Relaxed structures: Pm-3m Ba3SnO(110) on Pm-3m TiRe(110)

1 cell of Ba3SnO(110) on 3 of TiRe(110), with [001] along [1-11]; the film is strained by −1.4% and −1.4% in the plane and +1.0% along its normal. The learned potential PET-MAD placed the film on the substrate, for up to three pairs of terminations. DFT then relaxed up to 6 Å on each side of the interface, with the rest of the substrate held and the rest of the film rigid, and the same atoms of each slab alone.

The interface (9 Ba, 3 O, 18 Re, 3 Sn and 18 Ti atoms), relaxed in r2SCAN+rVV10:
51
Lattice="3.0969 4.3797 0 -6.1938 4.3797 0 0 0 38.4" pbc="T T F"
Ti 0.002 2.188 7.225
Ti -3.095 6.567 7.225
Ti 0.002 6.567 7.225
Re -4.645 4.374 7.304
Re -1.548 4.374 7.304
Re 1.549 4.374 7.304
Re -1.547 2.188 9.359
Ti -6.192 4.378 9.421
Ti -3.095 4.378 9.421
Ti 0.002 4.378 9.421
Re -4.644 6.568 9.359
Re -1.547 6.568 9.359
Ti -0.001 2.19 11.57
Re -4.645 4.379 11.58
Re -1.548 4.379 11.58
Re 1.549 4.379 11.58
Ti -3.098 6.569 11.57
Ti -0.001 6.569 11.57
Re -1.556 2.193 13.755
Ti -3.097 4.383 13.763
Ti 0 4.383 13.754
Ti 3.096 4.379 13.761
Re -4.638 6.567 13.759
Re -1.549 6.576 13.762
Ti -0.009 2.192 15.924
Ti -3.098 2.214 15.951
Re -4.641 4.37 15.993
Re -1.552 4.4 15.956
Re 1.542 4.384 15.951
Ti -3.086 6.566 15.954
Re 1.498 2.198 18.026
Ti -0.025 4.446 18.038
Re -1.53 2.202 18.077
Ti 3.06 4.353 18.115
Ti -3.055 4.398 18.154
Re -1.544 6.612 18.276
Sn -4.603 3.971 20.615
Ba 1.555 2.875 20.819
Ba -1.852 2.17 21.193
O -0.163 4.327 22.157
Ba -2.009 5.527 23.235
Ba 0.992 3.613 24.172
Sn -1.825 2.258 25.771
Ba -4.911 4.448 25.769
O -3.365 6.644 25.771
Ba 1.123 3.467 27.517
Ba -1.904 5.606 27.878
Sn -4.991 4.503 29.465
O 0.009 4.259 29.711
Ba -1.958 2.357 29.869
Ba 1.696 3.059 31.161

The strained slab of Pm-3m Ba3SnO(110) alone (9 Ba, 3 O and 3 Sn atoms), relaxed in r2SCAN+rVV10:
15
Lattice="3.0969 4.3797 0 -6.1938 4.3797 0 0 0 24" pbc="T T F"
Ba 1.679 3.127 6.575
Ba -2.017 2.452 7.979
O -0.001 4.318 8.049
Sn -5.026 4.582 8.322
Ba -1.915 5.668 10.02
Ba 1.131 3.51 10.182
Sn -1.853 2.332 12.023
Ba -4.94 4.521 12.02
O -3.394 6.718 12.023
Ba 1.094 3.54 13.769
Ba -1.933 5.68 14.129
Sn -5.02 4.577 15.716
O -0.019 4.332 15.963
Ba -1.987 2.431 16.121
Ba 1.668 3.132 17.412
